Relaxed structures from a DFT study of an O vacancy near the interface of amorphous HfO2 on amorphous In3GaZn2O8

They can include metastable forms and reference structures, such as a clean host or a free molecule. Learned potentials proposed many of the starting structures, and made any amorphous part.

A reaction's end (Ga10H2Hf40In30O159Zn20), relaxed in r2SCAN:
261
Lattice="11 0 0 0 11 0 0 0 26.6804" pbc="T T T"
In 1.709 9.261 0.243
O 4.329 5.766 0.322
O 5.051 0.033 0.502
Ga 0.823 4.094 0.741
O 3.458 8.276 0.716
O 10.495 5.407 0.91
In 9.617 1.843 0.953
Zn 5.056 1.893 1.077
O 0.388 7.802 1.117
O 6.999 5.308 1.414
Zn 6.886 7.393 1.407
O 7.398 9.676 1.464
O 8.833 7.351 1.564
In 9.579 9.402 1.785
In 1.876 0.973 1.93
O 0.563 2.619 1.907
In 4.854 9.516 1.936
O 0.661 10.245 1.864
O 1.928 5.065 1.975
In 3.644 6.521 2.113
Zn 7.196 0.44 2.262
In 8.868 5.274 2.344
O 3.552 2.182 2.399
Zn 5.91 4.127 2.429
Ga 0.714 6.465 2.395
O 9.201 0.421 2.485
O 6.412 2.286 2.517
O 5.379 7.62 2.75
O 9.122 3.208 2.776
O 3.104 10.429 2.884
Zn 3.012 3.813 3.295
O 2.09 7.366 3.276
O 4.595 5.024 3.451
O 5.761 10.722 3.52
In 1.489 9.28 3.638
O 10.49 5.937 3.662
Zn 4.215 0.866 3.801
O 10.225 9.095 3.876
Zn 7.721 2.448 3.993
In 10.971 3.392 3.993
O 0.631 1.29 4.269
O 7.877 5.617 4.252
In 9.901 0.126 4.523
In 5.777 6.572 4.655
In 9.232 7.377 4.689
O 1.833 3.973 4.779
O 7.281 8.107 4.86
O 7.968 0.697 4.977
In 6.616 9.95 5.3
O 3.446 1.372 5.444
O 3.817 6.905 5.586
O 7.031 3.106 5.714
O 9.773 3.666 5.656
O 1.812 9.38 5.681
Ga 8.076 4.661 5.887
In 1.493 1.126 6.208
In 2.591 5.278 6.222
O 4.702 9.73 6.252
O 6.326 5.551 6.394
Ga 3.317 8.483 6.378
O 10.616 0.009 6.528
O 9.925 7.9 6.575
Ga 4.217 0.43 6.832
Zn 5.486 3.619 6.88
In 7.568 1.414 7.004
Zn 0.339 9.152 6.971
O 7.357 10.336 7.232
O 5.505 1.567 7.424
O 3.82 4.264 7.502
O 8.824 5.304 7.491
O 0.995 5.517 7.487
In 10.567 3.955 7.683
O 2.704 0.284 7.853
O 0.817 2.217 7.921
Ga 9.204 7.025 7.985
O 9.041 2.309 8.097
O 2.745 8.102 8.07
Zn 6.385 6.082 8.221
In 10.275 0.573 8.562
O 6.325 4.098 8.814
O 7.597 7.538 8.797
O 0.416 9.715 8.878
Zn 1.549 6.701 8.969
In 6.944 9.6 9.107
Zn 2.112 1.907 9.339
Zn 5.342 1.221 9.422
O 10.481 7.044 9.372
In 2.592 9.755 9.413
In 4.328 4.443 9.571
O 7.211 1.216 9.718
O 8.948 10.046 9.718
O 4.868 10.27 9.688
In 7.998 3.353 9.776
O 10.036 4.212 9.806
O 3.954 2.41 9.862
O 5.295 6.481 9.858
O 2.683 5.579 10.227
Ga 10.322 8.83 10.223
O 10.359 1.143 10.538
O 1.848 8.035 10.609
O 2.303 0.37 10.703
Ga 9.804 5.856 10.812
In 7.024 7.056 11.13
In 3.789 7.225 11.147
O 1.63 2.895 11.177
O 8.004 5.233 11.191
O 6.653 9.109 11.219
In 8.43 0.556 11.274
O 9.158 7.636 11.377
In 10.593 2.962 11.634
Ga 5.147 10.11 11.668
Zn 0.733 0.298 11.792
O 8.482 2.685 11.786
In 3.501 1.875 11.903
O 10.925 9.514 11.921
O 4.075 4.012 12.077
In 2.052 4.742 12.076
O 3.647 9.131 12.148
O 5.391 0.907 12.244
O 10.882 5.145 12.177
O 5.396 6.713 12.573
In 1.525 8.336 12.725
H 7.927 10.911 12.815
Zn 8.034 4.202 12.941
O 10.849 1.383 13.162
O 2.632 6.516 13.195
Ga 4.991 5.039 13.26
In 9.345 8.568 13.264
O 2.67 0.921 13.578
O 6.377 3.99 13.837
O 10.948 7.335 13.787
O 5.486 9.91 13.803
O 1.289 3.845 13.936
O 7.747 7.385 13.89
Zn 5.962 8.023 14.006
Hf 6.258 0.671 14.244
Zn 3.476 10.234 14.235
O 9.225 4.531 14.421
Hf 0.053 5.468 14.39
H 9.437 9.81 14.476
Hf 1.233 1.934 14.692
O 2.243 8.721 14.715
Zn 9.879 0.533 14.752
O 4.321 5.274 14.995
O 8.039 0.676 15.16
O 5.055 1.989 15.175
Hf 3.157 6.964 15.347
O 0.628 10.969 15.448
Zn 8.274 6.638 15.551
O 10.473 2.387 15.657
O 4.916 7.984 15.653
Hf 5.757 3.94 15.836
O 1.546 5.84 15.871
O 10.027 5.934 16.23
O 3.243 10.632 16.242
O 5.967 10.892 16.25
O 2.462 2.308 16.268
O 7.439 2.85 16.409
Hf 9.285 3.807 16.423
O 6.863 5.512 16.403
Hf 1.468 9.701 16.681
Hf 4.301 1.174 16.924
O 7.657 8.003 16.955
Hf 7.747 0.933 17.226
Hf 5.817 8.981 17.172
O 2.555 7.813 17.308
O 10.839 8.3 17.339
O 4.579 3.481 17.406
O 9.457 10.726 17.542
O 0.151 4.116 17.593
Hf 0.647 6.41 17.644
Hf 2.049 3.336 17.908
O 9.239 2.107 18.196
O 8.627 4.681 18.181
O 5.967 1.333 18.348
Hf 9.058 8.843 18.258
Hf 7.08 6.053 18.352
O 5.346 7.462 18.434
O 4.496 9.971 18.512
O 7.236 10.048 18.514
O 1.33 10.684 18.46
O 3.368 1.895 18.709
O 2.181 5.204 18.733
O 0.907 2.152 19.111
Hf 10.489 0.595 19.161
Hf 10.036 3.702 19.414
O 5.988 4.864 19.367
O 8.369 7.244 19.448
Hf 3.614 8.184 19.366
Hf 5.239 3.043 19.462
O 10.677 5.896 19.489
O 1.487 7.75 19.743
O 10.027 9.544 19.916
Hf 5.921 10.749 20.027
Hf 2.496 0.693 20.106
O 6.825 2.488 20.529
Hf 1.518 5.806 20.63
O 3.629 6.618 20.649
O 4.524 1.069 20.745
O 9.817 1.955 20.657
O 8.7 4.539 20.709
O 2.718 9.729 20.734
O 5.089 9.085 20.906
O 0.622 0.212 20.98
O 0.467 4.013 21.03
O 4.258 3.724 21.138
Hf 9.288 6.381 21.113
Hf 0.691 9.106 21.166
O 7.34 10.704 21.389
O 2.284 1.947 21.726
O 0.084 7.008 21.871
Hf 7.495 3.527 22.007
Hf 0.29 2.163 22.058
O 8.017 7.635 22.074
Hf 4.383 5.524 22.213
O 6.395 5.233 22.384
O 2.248 5.664 22.526
Hf 4.143 2.178 22.648
Hf 3.897 9.16 22.578
Hf 8.191 9.548 22.657
O 1.947 8.591 22.809
O 10.205 9.428 22.767
O 4.181 0.056 23.113
O 8.844 5.378 23.068
O 6.185 2.393 23.258
O 8.911 2.62 23.259
O 4.786 7.393 23.27
O 4.026 4.082 23.624
O 0.592 0.689 23.706
O 0.432 3.27 23.8
Hf 7.25 6.608 23.793
Hf 1.338 6.894 23.813
O 8.605 10.932 24.248
O 7.258 8.666 24.258
Hf 9.726 4.224 24.529
O 3.207 1.862 24.556
Hf 7.524 1.72 24.664
Hf 10.5 10.268 24.672
O 6.126 0.21 24.912
O 10.922 5.928 24.896
O 3.726 9.22 24.854
O 5.75 5.819 24.995
O 2.787 6.325 25.044
Hf 1.16 1.918 25.246
O 0.568 8.521 25.225
Hf 4.116 0.14 25.251
O 8.037 3.53 25.464
O 8.394 6.284 25.482
Hf 3.848 4.334 25.595
Hf 4.472 7.401 25.583
Hf 7.272 9.91 26.067
O 10.828 0.591 26.179
O 10.588 3.143 26.191
O 9.276 9.166 26.208
O 2.159 3.521 26.281
Zn 6.756 4.702 26.288
Hf 10.015 7.129 26.348
O 5.285 3.176 26.359
O 2.368 0.324 26.489
O 7.92 0.985 26.634
O 6.024 8.315 26.554

A reaction's end (Ga10Hf40In30O159Zn20), relaxed in r2SCAN:
259
Lattice="11 0 0 0 11 0 0 0 26.6804" pbc="T T T"
O 4.332 5.747 0.323
In 1.718 9.253 0.26
O 5.071 -0.001 0.504
Ga 0.832 4.079 0.747
O 3.468 8.263 0.724
O 10.504 5.393 0.906
In 9.624 1.826 0.954
Zn 5.082 1.863 1.081
O 0.394 7.787 1.121
O 7.003 5.291 1.426
Zn 6.896 7.381 1.423
O 7.415 9.661 1.483
O 8.844 7.336 1.57
In 9.612 9.381 1.796
O 0.584 2.604 1.912
O 0.7 10.213 1.901
In 1.887 0.953 1.98
O 1.938 5.049 1.98
In 4.865 9.502 1.959
In 3.659 6.502 2.116
Zn 7.227 0.401 2.327
In 8.882 5.261 2.341
O 3.58 2.153 2.416
Ga 0.729 6.453 2.402
O 9.241 0.399 2.48
O 6.439 2.263 2.505
Zn 5.928 4.104 2.457
O 9.152 3.196 2.762
O 5.387 7.603 2.763
O 3.13 10.409 2.929
Zn 3.029 3.792 3.289
O 2.111 7.34 3.286
O 4.605 5.01 3.464
O 5.778 10.696 3.552
O 10.505 5.917 3.665
In 1.538 9.249 3.703
Zn 4.239 0.851 3.84
O 10.264 9.074 3.889
Zn 7.762 2.442 3.966
In 10.997 3.373 3.997
O 7.889 5.602 4.243
O 0.698 1.265 4.271
In 9.956 0.112 4.523
In 5.78 6.556 4.672
In 9.248 7.36 4.694
O 1.861 3.942 4.783
O 8.008 0.673 4.922
O 7.29 8.078 4.873
In 6.641 9.922 5.333
O 3.504 1.358 5.495
O 7.049 3.085 5.674
O 9.783 3.617 5.655
O 3.844 6.894 5.655
O 1.863 9.295 5.756
Ga 8.091 4.641 5.868
In 1.537 1.15 6.246
In 2.629 5.239 6.226
O 4.744 9.717 6.316
O 6.331 5.498 6.389
O 10.655 0.032 6.534
Ga 3.375 8.455 6.51
O 9.914 7.936 6.567
Ga 4.274 0.422 6.9
In 7.648 1.412 6.925
Zn 5.519 3.574 6.892
Zn 0.338 9.168 6.978
O 7.461 10.346 7.214
O 5.596 1.553 7.449
O 8.846 5.327 7.438
O 3.845 4.213 7.511
O 1.023 5.496 7.469
In 10.563 3.955 7.694
O 2.751 0.305 7.897
O 0.844 2.24 7.937
Ga 9.166 7.06 7.966
O 9.051 2.285 8.115
Zn 6.427 6.032 8.209
O 2.906 8.067 8.251
In 10.283 0.53 8.604
O 6.379 4.033 8.83
O 7.561 7.554 8.781
O 0.558 9.733 8.853
Zn 1.516 6.678 8.954
In 7.08 9.704 9.144
Zn 2.162 1.919 9.334
O 10.458 6.985 9.297
Zn 5.468 1.276 9.457
In 2.671 9.781 9.504
In 4.36 4.431 9.567
O 4.974 10.338 9.635
O 9.121 9.954 9.689
O 7.322 1.048 9.847
In 8.013 3.224 9.826
O 10.015 4.201 9.817
O 5.316 6.41 9.839
O 4.022 2.413 9.886
O 2.693 5.586 10.218
Ga 10.566 8.752 10.219
O 10.392 1.161 10.554
O 2.353 0.439 10.729
O 1.51 7.94 10.65
Ga 9.79 5.873 10.793
In 7.034 7.065 11.048
In 3.76 7.216 11.02
O 1.652 2.942 11.185
O 7.998 5.234 11.208
O 6.685 9.114 11.249
O 9.197 7.636 11.33
In 8.566 0.387 11.486
In 10.599 2.998 11.6
Ga 5.159 10.131 11.594
O 3.58 9.141 11.707
Zn 0.785 0.373 11.812
O 8.494 2.633 11.847
In 3.536 1.926 11.918
O 10.981 9.616 11.967
O 4.058 4.061 12.105
In 2.035 4.782 12.095
O 10.884 5.219 12.178
O 5.432 0.92 12.256
O 5.373 6.777 12.549
In 1.417 8.311 12.761
Zn 8.042 4.192 12.926
In 9.164 8.897 13.031
O 10.868 1.48 13.159
Ga 4.987 5.109 13.254
O 2.546 6.547 13.253
O 2.637 1.017 13.591
O 5.246 9.932 13.738
O 6.37 4.047 13.808
O 10.72 7.528 13.843
O 1.238 3.936 13.975
O 7.749 7.746 14.011
Zn 5.889 8.092 13.969
Hf 6.189 0.625 14.252
Zn 3.359 10.362 14.33
O 9.205 4.626 14.407
Hf 10.991 5.629 14.367
Zn 9.824 0.708 14.689
Hf 1.199 2.053 14.69
O 2.247 8.771 14.691
O 4.324 5.316 15.006
O 8.022 0.469 15.124
O 5.04 1.996 15.133
Hf 3.134 6.998 15.355
O 0.501 10.951 15.389
Zn 8.296 6.761 15.518
O 10.41 2.42 15.656
O 4.896 8.012 15.656
Hf 5.779 3.955 15.791
O 1.485 5.927 15.86
O 5.888 10.88 16.227
O 2.435 2.379 16.272
O 7.457 2.79 16.301
O 9.989 5.985 16.252
O 3.132 10.722 16.294
Hf 9.238 3.88 16.398
O 6.946 5.483 16.357
Hf 1.371 9.743 16.67
Hf 4.288 1.23 16.923
O 7.617 7.977 17.015
Hf 7.746 0.915 17.217
Hf 5.787 8.976 17.189
O 2.513 7.855 17.307
O 4.646 3.444 17.375
O 10.796 8.319 17.363
O 0.102 4.123 17.583
O 9.44 10.71 17.561
Hf 0.62 6.443 17.66
Hf 1.979 3.344 17.932
O 9.179 2.079 18.227
O 8.586 4.654 18.187
O 5.962 1.328 18.335
Hf 7.067 6.059 18.329
Hf 9.021 8.839 18.295
O 5.298 7.442 18.418
O 4.474 9.962 18.517
O 7.212 10.056 18.504
O 1.269 10.699 18.461
O 3.338 1.924 18.711
O 2.156 5.211 18.723
O 0.852 2.154 19.118
Hf 10.441 0.584 19.193
O 5.962 4.875 19.346
Hf 10 3.687 19.417
Hf 3.574 8.182 19.356
Hf 5.235 3.051 19.456
O 10.647 5.886 19.493
O 8.338 7.222 19.464
O 1.45 7.743 19.734
O 9.985 9.536 19.951
Hf 5.899 10.746 20.033
Hf 2.471 0.692 20.101
O 6.804 2.487 20.533
Hf 1.493 5.801 20.639
O 3.598 6.62 20.65
O 4.5 1.06 20.736
O 9.789 1.954 20.684
O 8.678 4.527 20.713
O 2.693 9.726 20.724
O 5.07 9.08 20.903
O 0.602 0.206 20.99
O 0.448 4.009 21.029
O 4.247 3.72 21.131
Hf 9.271 6.365 21.127
Hf 0.673 9.098 21.18
O 7.324 10.688 21.387
O 2.269 1.942 21.722
O 0.072 6.998 21.874
Hf 7.484 3.516 22.02
Hf 0.276 2.159 22.073
O 8.011 7.627 22.085
Hf 4.372 5.519 22.206
O 6.385 5.224 22.386
O 2.236 5.653 22.529
Hf 4.133 2.169 22.645
Hf 3.89 9.149 22.58
Hf 8.183 9.542 22.666
O 1.94 8.582 22.807
O 10.2 9.414 22.78
O 4.175 0.045 23.112
O 8.835 5.362 23.073
O 6.176 2.379 23.262
O 8.905 2.613 23.271
O 4.781 7.383 23.268
O 4.02 4.075 23.619
O 0.585 0.682 23.715
O 0.428 3.261 23.809
Hf 7.246 6.599 23.802
Hf 1.34 6.885 23.825
O 8.607 10.926 24.249
O 7.254 8.658 24.267
Hf 9.721 4.214 24.542
O 3.205 1.851 24.554
Hf 7.52 1.709 24.675
Hf 10.497 10.255 24.685
O 6.126 0.197 24.914
O 10.92 5.918 24.895
O 3.73 9.209 24.856
O 5.748 5.805 25
O 2.79 6.318 25.048
O 0.574 8.511 25.235
Hf 4.118 0.129 25.255
Hf 1.165 1.901 25.259
O 8.033 3.521 25.476
O 8.397 6.272 25.485
Hf 3.855 4.317 25.594
Hf 4.476 7.391 25.593
Hf 7.268 9.904 26.088
O 10.841 0.566 26.195
O 10.59 3.123 26.196
O 9.277 9.154 26.215
O 2.16 3.516 26.275
Zn 6.75 4.689 26.301
O 5.285 3.148 26.354
Hf 10.019 7.118 26.352
O 2.382 0.317 26.506
O 7.929 0.97 26.631
O 6.034 8.294 26.566

A reaction's end (Ga10H2Hf40In30O159Zn20), relaxed in HSE06:
261
Lattice="11 0 0 0 11 0 0 0 26.6804" pbc="T T T"
O 4.331 5.792 0.32
In 1.716 9.25 0.259
O 5.057 0.023 0.518
O 3.475 8.294 0.714
Ga 0.828 4.078 0.754
O 10.508 5.399 0.91
In 9.642 1.82 0.955
Zn 5.087 1.879 1.104
O 0.405 7.79 1.109
O 7.035 5.309 1.425
Zn 6.901 7.396 1.422
O 7.432 9.682 1.473
O 8.854 7.359 1.554
In 9.614 9.398 1.793
In 1.913 0.944 1.925
O 0.609 2.585 1.908
O 0.703 10.217 1.893
O 1.941 5.068 1.962
In 4.856 9.521 1.957
In 3.666 6.53 2.109
Zn 7.227 0.402 2.348
O 3.575 2.15 2.43
Zn 5.948 4.126 2.441
In 8.902 5.276 2.35
Ga 0.734 6.465 2.395
O 9.248 0.411 2.481
O 6.464 2.282 2.507
O 9.19 3.215 2.767
O 5.383 7.628 2.758
O 3.115 10.413 2.917
Zn 3.031 3.818 3.259
O 2.118 7.367 3.253
O 4.615 5.034 3.435
O 5.762 10.699 3.557
O 10.493 5.983 3.651
In 1.53 9.258 3.691
Zn 4.203 0.842 3.857
O 10.255 9.094 3.881
Zn 7.789 2.451 3.964
In 0.013 3.336 4.011
O 7.899 5.613 4.242
O 0.666 1.269 4.321
In 9.946 0.107 4.532
O 1.857 3.99 4.744
In 5.772 6.56 4.669
In 9.236 7.383 4.685
O 8.004 0.662 4.915
O 7.276 8.083 4.861
In 6.62 9.915 5.327
O 3.466 1.319 5.518
O 9.799 3.635 5.648
O 7.072 3.084 5.675
O 3.83 6.884 5.653
O 1.847 9.286 5.738
Ga 8.1 4.645 5.86
In 2.621 5.227 6.224
In 1.519 1.086 6.276
O 4.727 9.707 6.304
O 6.334 5.499 6.369
O 10.635 0 6.544
Ga 3.358 8.448 6.499
O 9.905 7.905 6.56
Ga 4.266 0.403 6.914
In 7.637 1.401 6.911
Zn 5.534 3.572 6.891
Zn 0.325 9.145 6.978
O 7.425 10.347 7.202
O 5.591 1.546 7.426
O 8.842 5.302 7.44
O 3.86 4.231 7.496
O 1.034 5.451 7.479
In 10.562 3.928 7.684
O 2.751 0.27 7.917
O 0.835 2.21 7.934
Ga 9.164 7.031 7.96
O 9.048 2.253 8.094
Zn 6.418 6.013 8.198
O 2.874 8.069 8.233
In 10.263 0.507 8.605
O 6.376 4.018 8.835
O 7.554 7.534 8.76
O 0.548 9.72 8.857
Zn 1.519 6.658 8.957
In 7.087 9.676 9.125
Zn 2.153 1.891 9.34
O 10.456 6.961 9.285
Zn 5.477 1.28 9.439
In 4.347 4.422 9.545
In 2.658 9.75 9.519
O 5.023 10.342 9.604
O 9.11 9.937 9.663
In 8.018 3.208 9.809
O 10.004 4.173 9.799
O 5.294 6.386 9.832
O 7.331 1.076 9.854
O 4.019 2.412 9.883
O 2.696 5.571 10.232
Ga 10.558 8.733 10.207
O 10.378 1.138 10.55
O 2.349 0.413 10.735
O 1.487 7.932 10.659
Ga 9.784 5.845 10.777
In 7.011 7.027 11.018
In 3.756 7.173 11.063
O 1.643 2.922 11.177
O 7.995 5.223 11.191
O 6.683 9.066 11.225
O 9.185 7.609 11.286
In 8.547 0.397 11.482
Ga 5.179 10.118 11.55
In 10.599 2.973 11.581
O 3.611 9.123 11.622
Zn 0.763 0.346 11.803
O 8.508 2.636 11.836
In 3.535 1.905 11.903
O 10.947 9.591 11.975
O 4.032 4.028 12.129
In 2.027 4.752 12.09
O 5.426 0.893 12.243
O 10.877 5.18 12.158
O 5.366 6.738 12.537
In 1.362 8.262 12.756
Zn 8.027 4.181 12.915
In 9.095 8.873 12.948
O 10.885 1.478 13.16
O 2.574 6.545 13.208
Ga 4.962 5.086 13.262
O 2.66 1.024 13.589
O 5.242 9.92 13.733
O 6.357 4.043 13.809
O 10.691 7.473 13.795
Zn 5.871 8.074 13.946
O 1.247 3.935 13.964
O 7.727 7.716 13.968
Hf 6.191 0.604 14.242
Zn 3.352 10.351 14.32
O 9.181 4.622 14.411
Hf 10.972 5.595 14.351
Zn 9.834 0.768 14.708
Hf 1.224 2.045 14.685
O 2.227 8.766 14.654
O 4.322 5.317 15.014
O 8.024 0.493 15.128
O 5.063 1.984 15.134
Hf 3.124 7.005 15.342
H 9.769 9.037 15.352
H 9.129 9.427 15.366
O 0.534 10.998 15.426
Zn 8.272 6.752 15.496
O 10.435 2.463 15.647
O 4.889 8.008 15.648
Hf 5.785 3.953 15.79
O 1.474 5.934 15.829
O 9.988 5.987 16.238
O 5.903 10.878 16.231
O 2.449 2.381 16.275
O 7.46 2.797 16.319
O 3.156 10.714 16.293
Hf 9.237 3.889 16.409
O 6.949 5.476 16.364
Hf 1.399 9.762 16.691
Hf 4.299 1.239 16.923
O 7.614 7.969 17.025
Hf 7.74 0.925 17.223
Hf 5.782 8.97 17.185
O 2.496 7.857 17.276
O 4.664 3.423 17.371
O 10.803 8.326 17.387
O 0.106 4.138 17.588
Hf 0.62 6.442 17.636
O 9.423 10.723 17.591
Hf 1.978 3.348 17.929
O 9.194 2.095 18.219
O 8.602 4.674 18.192
O 5.964 1.321 18.346
Hf 7.074 6.064 18.33
Hf 9.02 8.843 18.312
O 5.301 7.445 18.419
O 4.479 9.952 18.519
O 7.202 10.046 18.504
O 1.276 10.714 18.472
O 3.344 1.936 18.714
O 2.153 5.216 18.709
O 0.859 2.164 19.119
Hf 10.446 0.6 19.198
O 5.965 4.871 19.325
Hf 10.009 3.7 19.419
Hf 3.602 8.185 19.392
Hf 5.243 3.05 19.463
O 10.663 5.908 19.494
O 8.342 7.229 19.473
O 1.488 7.76 19.754
O 9.997 9.547 19.954
Hf 5.888 10.735 20.026
Hf 2.473 0.711 20.107
O 6.81 2.502 20.541
Hf 1.505 5.816 20.631
O 3.61 6.597 20.648
O 4.503 1.062 20.735
O 9.802 1.969 20.68
O 8.685 4.537 20.712
O 2.696 9.751 20.741
O 5.049 9.065 20.897
O 0.607 0.225 20.988
O 0.454 4.023 21.022
O 4.273 3.723 21.149
Hf 9.287 6.369 21.125
Hf 0.684 9.113 21.182
O 7.308 10.66 21.382
O 2.277 1.956 21.727
O 0.087 7.01 21.871
Hf 7.487 3.535 22.025
Hf 0.284 2.178 22.071
O 8.035 7.629 22.094
Hf 4.373 5.524 22.227
O 6.39 5.242 22.393
O 2.24 5.663 22.526
Hf 3.888 9.167 22.594
Hf 4.145 2.177 22.653
Hf 8.194 9.544 22.665
O 1.946 8.592 22.81
O 10.211 9.425 22.78
O 4.195 0.06 23.12
O 8.84 5.362 23.064
O 6.187 2.389 23.267
O 8.906 2.629 23.273
O 4.777 7.399 23.265
O 4.027 4.078 23.635
O 0.584 0.701 23.71
O 0.42 3.273 23.812
Hf 7.261 6.604 23.801
Hf 1.345 6.894 23.82
O 8.616 10.927 24.24
O 7.274 8.661 24.265
O 3.207 1.849 24.56
Hf 9.715 4.235 24.553
Hf 7.539 1.714 24.668
Hf 10.51 10.267 24.681
O 3.743 9.226 24.844
O 6.138 0.211 24.932
O 10.931 5.933 24.896
O 5.757 5.831 25.002
O 2.805 6.333 25.038
Hf 1.165 1.921 25.247
O 0.588 8.527 25.233
Hf 4.129 0.14 25.262
O 8.025 3.528 25.465
O 8.422 6.256 25.47
Hf 3.843 4.355 25.605
Hf 4.487 7.416 25.591
Hf 7.293 9.916 26.084
O 10.854 0.582 26.183
O 10.586 3.131 26.204
O 9.296 9.165 26.209
O 2.152 3.531 26.269
Zn 6.751 4.699 26.302
O 5.257 3.206 26.411
Hf 10.025 7.127 26.359
O 2.383 0.308 26.501
O 7.961 0.979 26.614
O 6.045 8.319 26.56
